Relaxed crystal structures

Zr3SnO8 (P-43m), relaxed in r2SCAN+rVV10:
{"group": "P-43m", "cell": {"a": 5.117}, "sites": [["Zr", "3c", 0, 0.5, 0.5], ["Sn", "1a", 0, 0, 0], ["O", "4e", 0.2223, 0.2223, 0.2223], ["O", "4e", 0.7115, 0.7115, 0.7115]]}

Zr3SnO8 (I-42m), relaxed in r2SCAN+rVV10:
{"group": "I-42m", "cell": {"a": 5.084, "c": 10.496}, "sites": [["Sn", "2a", 0, 0, 0], ["Zr", "2b", 0, 0, 0.5], ["Zr", "4d", 0, 0.5, 0.25], ["O", "8i", 0.2357, 0.2357, 0.0968], ["O", "8i", 0.2796, 0.2796, 0.8452]]}

Zr3SnO8 (Fmm2), relaxed in r2SCAN+rVV10:
{"group": "Fmm2", "cell": {"a": 7.352, "b": 7.035, "c": 10.488}, "sites": [["Sn", "4a", 0, 0, 0.025], ["Zr", "4a", 0, 0, 0.4981], ["Zr", "8b", 0.25, 0.25, 0.2544], ["O", "8d", 0.2516, 0, 0.0997], ["O", "8c", 0, 0.2225, 0.9061], ["O", "8d", 0.2936, 0, 0.8464], ["O", "8c", 0, 0.255, 0.1567]]}

Zr3TiO8 (Fmm2), relaxed in r2SCAN+rVV10:
{"group": "Fmm2", "cell": {"a": 7.224, "b": 7.006, "c": 10.418}, "sites": [["Ti", "4a", 0, 0, 0.013], ["Zr", "4a", 0, 0, 0.503], ["Zr", "8b", 0.25, 0.25, 0.2527], ["O", "8d", 0.2293, 0, 0.0965], ["O", "8c", 0, 0.2154, 0.9122], ["O", "8d", 0.2991, 0, 0.8467], ["O", "8c", 0, 0.2833, 0.1594]]}
